Relaxed surfaces of Ni2InO4 (Fd-3m)

Miller indices refer to the conventional cell with roughly a = 8.5 Å. A slab's termination, or an adsorbate's site, needn't be the most stable one. Unless it was free, the lattice is the bulk crystal's, which may come from another functional.

A (311) slab with H added as an adsorbate (1 H, 16 In, 32 Ni and 64 O atoms, net moment 45 μB), relaxed in RPBE with the first 57 atoms held:
113
Lattice="10.6131 0 0 3.5377 11.7332 0 0 0 24.791" pbc="T T F"
O 5.672 1.838 6.379
O 5.528 5.006 6.444
Ni 4.582 6.641 6.364
O 8.129 10.001 6.396
O 6.278 7.463 6.492
O 11.562 7.733 6.58
O 9.832 1.806 6.726
In 7.758 2.299 6.853
O 10.69 4.674 6.863
In 9.607 8.449 6.856
O 12.524 10.731 7.003
Ni 7.051 5.87 7.228
Ni 12.17 5.901 7.206
Ni 10.534 0.068 7.333
Ni 11.38 2.935 7.268
In 4.52 3.339 7.345
Ni 13.076 8.874 7.257
Ni 9.143 11.64 7.305
In 6.376 9.398 7.422
O 1.488 1.16 7.605
O 2.469 3.927 7.57
O 3.256 7.013 7.619
O 4.355 10.045 7.714
O 7.885 4.226 7.801
O 8.669 6.743 7.82
O 10.023 10.057 8.204
O 7.211 0.791 8.254
Ni 9.696 5.04 8.444
Ni 11.636 10.91 8.706
O 4.622 0.219 9.079
O 10.736 3.426 9.141
O 11.53 5.898 9.134
O 9.756 0.022 9.233
O 6.365 6.059 9.172
O 12.568 9.243 9.191
In 2.612 0.834 9.395
O 5.353 3.216 9.352
O 7.219 9.036 9.39
In 4.358 6.659 9.467
Ni 1.741 4.281 9.826
Ni 6.989 4.284 9.781
Ni 7.957 7.211 9.792
Ni 6.158 1.325 9.873
Ni 3.671 10.102 9.856
Ni 8.9 10.12 9.892
In 9.612 1.929 10.114
O 8.682 5.333 10.15
In 11.551 7.705 10.253
O 10.598 11.196 10.38
O 2.579 2.646 10.522
O 7.656 2.559 10.461
O 3.337 5.17 10.535
O 9.561 8.249 10.505
O 4.504 8.414 10.585
O 5.3 11.055 10.614
Ni 4.363 3.474 11.129
Ni 6.25 9.326 11.162
O 5.311 1.756 11.665
O 6.108 4.391 11.702
O 11.66 4.559 11.781
O 7.284 7.629 11.763
O 8.039 10.156 11.778
O 13.547 10.228 11.831
O 10.636 1.602 11.897
In 9.676 5.119 12.042
O 12.594 7.473 12.086
In 11.575 10.841 12.205
Ni 1.715 2.679 12.387
Ni 6.947 2.7 12.426
Ni 4.443 11.472 12.403
Ni 2.656 5.591 12.498
Ni 3.61 8.52 12.508
Ni 8.856 8.527 12.507
In 6.244 6.147 12.811
In 4.457 0.247 12.893
O 3.406 3.756 12.893
O 5.223 9.569 12.933
O 7.941 1.044 13.047
O 8.667 3.56 13.086
O 4.252 6.767 13.139
O 2.442 0.841 13.189
O 9.682 6.902 13.211
O 10.464 9.378 13.236
Ni 9.596 1.889 13.57
Ni 11.55 7.726 13.861
O 10.484 0.276 14.014
O 11.213 2.733 14.065
O 1.963 6.019 14.469
O 2.725 8.578 14.528
O 6.282 2.79 14.557
O 5.574 0.007 14.682
O 7.316 5.745 14.697
O 8.066 8.852 14.686
In 4.245 3.402 14.867
In 6.05 9.436 14.946
Ni 7.166 1.043 14.96
Ni 1.479 1.15 14.972
Ni 8.138 3.916 15.005
Ni 8.954 6.829 15.081
Ni 3.566 6.918 15.08
Ni 9.786 9.941 15.06
O 8.729 2.081 15.278
In 11.617 4.326 15.416
In 13.453 10.534 15.437
O 10.452 8.074 15.633
O 11.402 11.068 15.608
O 9.652 5.022 15.713
O 4.319 5.323 15.834
O 2.492 2.776 15.879
Ni 6.005 6.169 15.927
O 5.051 7.79 15.911
O 4.935 10.967 15.904
H 10.912 7.93 16.475

A (311) slab with CH3 added as an adsorbate (1 C, 3 H, 16 In, 32 Ni and 64 O atoms, net moment 48.9 μB), relaxed in RPBE with the first 57 atoms held:
116
Lattice="10.6131 0 0 3.5377 11.7332 0 0 0 24.791" pbc="T T F"
O 5.672 1.838 6.379
O 5.528 5.006 6.444
Ni 4.582 6.641 6.364
O 8.129 10.001 6.396
O 6.278 7.463 6.492
O 11.562 7.733 6.58
O 9.832 1.806 6.726
In 7.758 2.299 6.853
O 10.69 4.674 6.863
In 9.607 8.449 6.856
O 12.524 10.731 7.003
Ni 7.051 5.87 7.228
Ni 12.17 5.901 7.206
Ni 10.534 0.068 7.333
Ni 11.38 2.935 7.268
In 4.52 3.339 7.345
Ni 13.076 8.874 7.257
Ni 9.143 11.64 7.305
In 6.376 9.398 7.422
O 1.488 1.16 7.605
O 2.469 3.927 7.57
O 3.256 7.013 7.619
O 4.355 10.045 7.714
O 7.885 4.226 7.801
O 8.669 6.743 7.82
O 10.023 10.057 8.204
O 7.211 0.791 8.254
Ni 9.696 5.04 8.444
Ni 11.636 10.91 8.706
O 4.622 0.219 9.079
O 10.736 3.426 9.141
O 11.53 5.898 9.134
O 9.756 0.022 9.233
O 6.365 6.059 9.172
O 12.568 9.243 9.191
In 2.612 0.834 9.395
O 5.353 3.216 9.352
O 7.219 9.036 9.39
In 4.358 6.659 9.467
Ni 1.741 4.281 9.826
Ni 6.989 4.284 9.781
Ni 7.957 7.211 9.792
Ni 6.158 1.325 9.873
Ni 3.671 10.102 9.856
Ni 8.9 10.12 9.892
In 9.612 1.929 10.114
O 8.682 5.333 10.15
In 11.551 7.705 10.253
O 10.598 11.196 10.38
O 2.579 2.646 10.522
O 7.656 2.559 10.461
O 3.337 5.17 10.535
O 9.561 8.249 10.505
O 4.504 8.414 10.585
O 5.3 11.055 10.614
Ni 4.363 3.474 11.129
Ni 6.25 9.326 11.162
O 5.312 1.755 11.666
O 6.103 4.387 11.697
O 11.658 4.563 11.783
O 7.286 7.63 11.76
O 8.04 10.154 11.78
O 13.545 10.227 11.833
O 10.635 1.602 11.897
In 9.671 5.123 12.05
O 12.586 7.474 12.089
In 11.572 10.836 12.206
Ni 1.712 2.681 12.387
Ni 6.947 2.701 12.425
Ni 4.442 11.473 12.402
Ni 2.652 5.593 12.498
Ni 3.607 8.519 12.508
Ni 8.862 8.524 12.506
In 6.235 6.148 12.803
In 4.454 0.247 12.888
O 3.402 3.755 12.892
O 5.224 9.572 12.932
O 7.936 1.042 13.047
O 8.662 3.559 13.087
O 4.242 6.765 13.131
O 2.441 0.843 13.191
O 9.693 6.909 13.221
O 10.466 9.373 13.251
Ni 9.593 1.888 13.567
Ni 11.548 7.726 13.879
O 10.483 0.278 14.014
O 11.207 2.736 14.065
O 1.959 6.019 14.484
O 2.724 8.574 14.534
O 6.278 2.786 14.569
O 7.314 5.75 14.647
O 5.568 0 14.679
O 8.072 8.851 14.719
In 4.239 3.401 14.863
In 6.051 9.445 14.941
Ni 7.16 1.038 14.958
Ni 1.474 1.154 14.972
Ni 8.13 3.911 15.024
Ni 8.957 6.849 15.095
Ni 3.564 6.917 15.085
Ni 9.777 9.939 15.065
O 8.722 2.078 15.276
In 11.603 4.326 15.417
In 13.453 10.534 15.428
O 11.398 11.063 15.601
O 9.638 5.029 15.721
O 10.448 8.097 15.712
O 4.339 5.324 15.814
O 2.484 2.783 15.884
Ni 6.028 6.171 15.931
O 5.064 7.788 15.888
O 4.93 10.967 15.907
C 10.96 7.96 17.047
H 11.643 7.1 17.118
H 11.506 8.869 17.34
H 10.138 7.81 17.766

A (311) slab (16 In, 32 Ni and 64 O atoms, net moment 47.9 μB), relaxed in RPBE with the first 57 atoms held:
112
Lattice="10.6131 0 0 3.5377 11.7332 0 0 0 24.791" pbc="T T F"
O 5.672 1.838 6.379
O 5.528 5.006 6.444
Ni 4.582 6.641 6.364
O 8.129 10.001 6.396
O 6.278 7.463 6.492
O 11.562 7.733 6.58
O 9.832 1.806 6.726
In 7.758 2.299 6.853
O 10.69 4.674 6.863
In 9.607 8.449 6.856
O 12.524 10.731 7.003
Ni 7.051 5.87 7.228
Ni 12.17 5.901 7.206
Ni 10.534 0.068 7.333
Ni 11.38 2.935 7.268
In 4.52 3.339 7.345
Ni 13.076 8.874 7.257
Ni 9.143 11.64 7.305
In 6.376 9.398 7.422
O 1.488 1.16 7.605
O 2.469 3.927 7.57
O 3.256 7.013 7.619
O 4.355 10.045 7.714
O 7.885 4.226 7.801
O 8.669 6.743 7.82
O 10.023 10.057 8.204
O 7.211 0.791 8.254
Ni 9.696 5.04 8.444
Ni 11.636 10.91 8.706
O 4.622 0.219 9.079
O 10.736 3.426 9.141
O 11.53 5.898 9.134
O 9.756 0.022 9.233
O 6.365 6.059 9.172
O 12.568 9.243 9.191
In 2.612 0.834 9.395
O 5.353 3.216 9.352
O 7.219 9.036 9.39
In 4.358 6.659 9.467
Ni 1.741 4.281 9.826
Ni 6.989 4.284 9.781
Ni 7.957 7.211 9.792
Ni 6.158 1.325 9.873
Ni 3.671 10.102 9.856
Ni 8.9 10.12 9.892
In 9.612 1.929 10.114
O 8.682 5.333 10.15
In 11.551 7.705 10.253
O 10.598 11.196 10.38
O 2.579 2.646 10.522
O 7.656 2.559 10.461
O 3.337 5.17 10.535
O 9.561 8.249 10.505
O 4.504 8.414 10.585
O 5.3 11.055 10.614
Ni 4.363 3.474 11.129
Ni 6.25 9.326 11.162
O 5.314 1.745 11.677
O 6.11 4.385 11.707
O 11.666 4.551 11.786
O 7.276 7.629 11.757
O 8.034 10.154 11.768
O 13.571 10.243 11.831
O 10.629 1.604 11.911
In 9.675 5.094 12.038
O 12.544 7.465 12.138
In 11.615 10.872 12.177
Ni 1.713 2.68 12.398
Ni 6.943 2.698 12.434
Ni 4.456 11.474 12.417
Ni 2.656 5.588 12.498
Ni 3.626 8.515 12.509
Ni 8.871 8.518 12.464
In 6.255 6.139 12.825
In 4.464 0.232 12.895
O 3.393 3.762 12.901
O 5.264 9.585 12.938
O 7.935 1.045 13.057
O 8.659 3.556 13.1
O 4.248 6.738 13.118
O 10.489 9.375 13.149
O 2.453 0.847 13.21
O 9.698 6.901 13.157
Ni 9.592 1.889 13.585
Ni 11.531 7.758 13.846
O 10.48 0.276 14.036
O 11.205 2.742 14.088
O 1.947 6.054 14.471
O 2.73 8.572 14.489
O 6.26 2.753 14.577
O 7.362 5.786 14.67
O 8.147 8.871 14.723
O 9.127 11.638 14.685
In 4.24 3.401 14.868
In 6.097 9.461 14.945
Ni 7.156 0.997 14.957
Ni 1.472 1.159 14.985
Ni 8.152 3.925 15.034
Ni 9.849 9.864 15.021
Ni 3.566 6.928 15.061
Ni 9.057 6.899 15.084
O 8.704 2.067 15.287
In 11.621 4.35 15.435
O 10.538 8.125 15.429
In 13.471 10.499 15.435
O 11.398 10.992 15.561
O 9.667 5.066 15.71
O 4.343 5.337 15.796
O 5.089 7.793 15.844
O 2.487 2.798 15.894
Ni 6.039 6.16 15.929
O 4.944 10.962 15.91

A (311) slab with N added as an adsorbate (12 In, 1 N, 24 Ni and 48 O atoms, net moment 34.2 μB), relaxed in RPBE with the first 49 atoms held:
85
Lattice="10.6131 0 0 3.5377 11.7332 0 0 0 22.1783" pbc="T T F"
O 5.701 1.842 6.371
O 5.502 5.039 6.429
Ni 4.549 6.673 6.399
O 6.248 7.495 6.517
O 8.13 9.995 6.455
O 11.558 7.742 6.592
O 9.832 1.795 6.665
In 7.781 2.315 6.88
O 10.613 4.662 6.911
In 9.612 8.452 6.885
O 12.519 10.745 7.051
In 4.47 3.348 7.238
Ni 7.032 5.898 7.24
Ni 12.132 5.893 7.22
Ni 10.523 0.086 7.345
Ni 11.332 2.93 7.269
Ni 13.058 8.882 7.29
Ni 9.183 11.633 7.305
O 2.412 3.939 7.5
In 6.379 9.397 7.487
O 1.485 1.17 7.551
O 3.225 7.017 7.667
O 7.879 4.248 7.829
O 8.648 6.767 7.834
O 4.351 10.066 7.758
O 10.065 10.058 8.236
O 7.237 0.79 8.259
Ni 9.66 5.026 8.5
Ni 11.656 10.934 8.762
O 4.646 0.165 9.044
O 11.407 5.919 9.122
O 5.272 3.184 9.234
O 10.62 3.34 9.157
O 6.367 6.118 9.161
O 12.582 9.276 9.236
O 9.774 0.059 9.276
In 2.657 0.799 9.284
In 4.386 6.682 9.478
O 7.201 9.053 9.489
Ni 6.985 4.263 9.748
Ni 6.191 1.333 9.839
Ni 1.624 4.255 9.822
Ni 7.96 7.2 9.839
Ni 3.683 10.145 9.856
Ni 8.935 10.137 9.93
O 8.719 5.347 10.189
In 11.533 7.718 10.2
In 9.725 1.868 10.394
O 10.648 11.216 10.444
O 2.611 2.573 10.446
O 3.271 5.21 10.439
O 4.537 8.485 10.548
O 5.323 11.08 10.544
O 7.747 2.545 10.613
O 9.568 8.288 10.562
Ni 4.265 3.446 10.95
Ni 6.259 9.356 11.17
O 5.843 4.334 11.472
O 5.442 1.748 11.711
O 7.232 7.631 11.807
O 8.009 10.171 11.805
O 11.555 4.367 11.895
O 12.662 7.432 12.042
O 13.601 10.358 12.023
O 10.803 1.514 12.155
In 9.562 5.077 12.171
In 11.569 10.736 12.249
Ni 1.772 2.634 12.356
Ni 2.827 5.53 12.379
Ni 4.543 11.476 12.414
Ni 6.85 2.944 12.459
Ni 3.81 8.484 12.453
Ni 8.897 8.488 12.462
In 4.234 0.328 12.611
O 3.357 3.673 12.642
In 6.252 6.01 12.76
O 5.333 9.736 12.774
O 2.361 0.941 13.127
O 4.316 6.673 13.109
O 7.792 4.568 13.201
O 9.709 6.885 13.246
Ni 11.377 7.701 13.377
O 10.465 9.396 13.362
N 7.386 1.98 13.792
O 7.546 0.779 13.885

A (311) slab with N added as an adsorbate (12 In, 1 N, 24 Ni and 48 O atoms, net moment 32.5 μB), relaxed in RPBE with the first 49 atoms held:
85
Lattice="10.6131 0 0 3.5377 11.7332 0 0 0 22.1783" pbc="T T F"
O 5.701 1.842 6.371
O 5.502 5.039 6.429
Ni 4.549 6.673 6.399
O 6.248 7.495 6.517
O 8.13 9.995 6.455
O 11.558 7.742 6.592
O 9.832 1.795 6.665
In 7.781 2.315 6.88
O 10.613 4.662 6.911
In 9.612 8.452 6.885
O 12.519 10.745 7.051
In 4.47 3.348 7.238
Ni 7.032 5.898 7.24
Ni 12.132 5.893 7.22
Ni 10.523 0.086 7.345
Ni 11.332 2.93 7.269
Ni 13.058 8.882 7.29
Ni 9.183 11.633 7.305
O 2.412 3.939 7.5
In 6.379 9.397 7.487
O 1.485 1.17 7.551
O 3.225 7.017 7.667
O 7.879 4.248 7.829
O 8.648 6.767 7.834
O 4.351 10.066 7.758
O 10.065 10.058 8.236
O 7.237 0.79 8.259
Ni 9.66 5.026 8.5
Ni 11.656 10.934 8.762
O 4.646 0.165 9.044
O 11.407 5.919 9.122
O 5.272 3.184 9.234
O 10.62 3.34 9.157
O 6.367 6.118 9.161
O 12.582 9.276 9.236
O 9.774 0.059 9.276
In 2.657 0.799 9.284
In 4.386 6.682 9.478
O 7.201 9.053 9.489
Ni 6.985 4.263 9.748
Ni 6.191 1.333 9.839
Ni 1.624 4.255 9.822
Ni 7.96 7.2 9.839
Ni 3.683 10.145 9.856
Ni 8.935 10.137 9.93
O 8.719 5.347 10.189
In 11.533 7.718 10.2
In 9.725 1.868 10.394
O 10.648 11.216 10.444
O 2.611 2.599 10.399
O 3.356 5.087 10.406
O 9.557 8.303 10.5
O 5.307 11.054 10.51
O 7.732 2.492 10.62
O 4.499 8.462 10.628
Ni 4.275 3.45 10.91
Ni 6.25 9.356 11.205
O 5.155 1.869 11.423
O 5.867 4.328 11.444
O 11.609 4.323 11.915
O 12.623 7.178 11.927
O 7.347 7.621 11.864
O 8.042 10.151 11.852
O 13.534 10.488 12.011
O 10.901 1.478 12.12
In 9.619 5.145 12.21
Ni 1.872 2.555 12.33
Ni 2.83 5.459 12.334
Ni 6.765 2.778 12.371
Ni 8.973 8.538 12.443
In 11.478 11.111 12.428
Ni 4.593 11.459 12.391
Ni 3.652 8.507 12.534
O 3.415 3.636 12.617
In 4.619 0.344 12.803
In 6.318 5.967 12.757
O 5.282 9.751 12.794
O 2.555 0.849 13.009
O 4.334 6.597 12.981
O 9.958 7.051 13.085
O 7.849 4.49 13.187
O 6.715 0.879 13.3
Ni 11.662 8.061 13.348
O 10.395 9.481 13.305
N 13.17 8.504 13.925

A (311) slab with S added as an adsorbate (16 In, 32 Ni, 64 O and 1 S atoms, net moment 43.9 μB), relaxed in RPBE with the first 57 atoms held:
113
Lattice="10.6131 0 0 3.5377 11.7332 0 0 0 24.791" pbc="T T F"
O 5.672 1.838 6.379
O 5.528 5.006 6.444
Ni 4.582 6.641 6.364
O 8.129 10.001 6.396
O 6.278 7.463 6.492
O 11.562 7.733 6.58
O 9.832 1.806 6.726
In 7.758 2.299 6.853
O 10.69 4.674 6.863
In 9.607 8.449 6.856
O 12.524 10.731 7.003
Ni 7.051 5.87 7.228
Ni 12.17 5.901 7.206
Ni 10.534 0.068 7.333
Ni 11.38 2.935 7.268
In 4.52 3.339 7.345
Ni 13.076 8.874 7.257
Ni 9.143 11.64 7.305
In 6.376 9.398 7.422
O 1.488 1.16 7.605
O 2.469 3.927 7.57
O 3.256 7.013 7.619
O 4.355 10.045 7.714
O 7.885 4.226 7.801
O 8.669 6.743 7.82
O 10.023 10.057 8.204
O 7.211 0.791 8.254
Ni 9.696 5.04 8.444
Ni 11.636 10.91 8.706
O 4.622 0.219 9.079
O 10.736 3.426 9.141
O 11.53 5.898 9.134
O 9.756 0.022 9.233
O 6.365 6.059 9.172
O 12.568 9.243 9.191
In 2.612 0.834 9.395
O 5.353 3.216 9.352
O 7.219 9.036 9.39
In 4.358 6.659 9.467
Ni 1.741 4.281 9.826
Ni 6.989 4.284 9.781
Ni 7.957 7.211 9.792
Ni 6.158 1.325 9.873
Ni 3.671 10.102 9.856
Ni 8.9 10.12 9.892
In 9.612 1.929 10.114
O 8.682 5.333 10.15
In 11.551 7.705 10.253
O 10.598 11.196 10.38
O 2.579 2.646 10.522
O 7.656 2.559 10.461
O 3.337 5.17 10.535
O 9.561 8.249 10.505
O 4.504 8.414 10.585
O 5.3 11.055 10.614
Ni 4.363 3.474 11.129
Ni 6.25 9.326 11.162
O 5.321 1.74 11.645
O 6.119 4.393 11.708
O 11.681 4.547 11.797
O 7.252 7.626 11.753
O 8.033 10.154 11.768
O 13.592 10.248 11.826
O 10.645 1.624 11.909
In 9.673 5.06 12.039
O 12.527 7.452 12.127
In 11.624 10.815 12.157
Ni 1.734 2.693 12.422
Ni 6.947 2.654 12.379
Ni 4.467 11.483 12.421
Ni 2.656 5.576 12.501
Ni 3.627 8.514 12.498
Ni 8.855 8.501 12.455
In 4.456 0.248 12.887
In 6.239 6.144 12.865
O 5.291 9.577 12.914
O 7.994 1.003 12.985
O 3.418 3.783 12.98
O 8.643 3.55 13.117
O 4.206 6.713 13.089
O 9.654 6.877 13.131
O 10.5 9.323 13.135
O 2.452 0.867 13.2
Ni 9.595 1.89 13.575
Ni 11.511 7.733 13.816
O 10.511 0.299 14.052
O 11.184 2.762 14.099
O 6.258 2.599 14.229
O 1.877 6.095 14.436
O 2.741 8.609 14.42
O 9.142 11.592 14.638
O 7.361 5.884 14.734
O 8.171 8.794 14.69
Ni 7.152 0.956 14.864
In 6.1 9.356 14.922
Ni 1.492 1.2 14.985
In 4.288 3.444 15.04
Ni 7.958 3.876 15.03
Ni 3.494 6.941 15.043
Ni 9.858 9.819 15.004
Ni 9.014 6.885 15.059
O 8.643 2.052 15.248
In 11.589 4.383 15.442
O 10.528 8.045 15.401
In 13.485 10.502 15.416
O 11.407 10.98 15.525
O 9.636 5.122 15.656
O 5.161 7.601 15.657
O 2.444 2.795 15.898
Ni 5.816 5.842 15.876
O 4.957 10.863 15.883
O 4.005 5.445 16.013
S 6.438 3.966 16.699
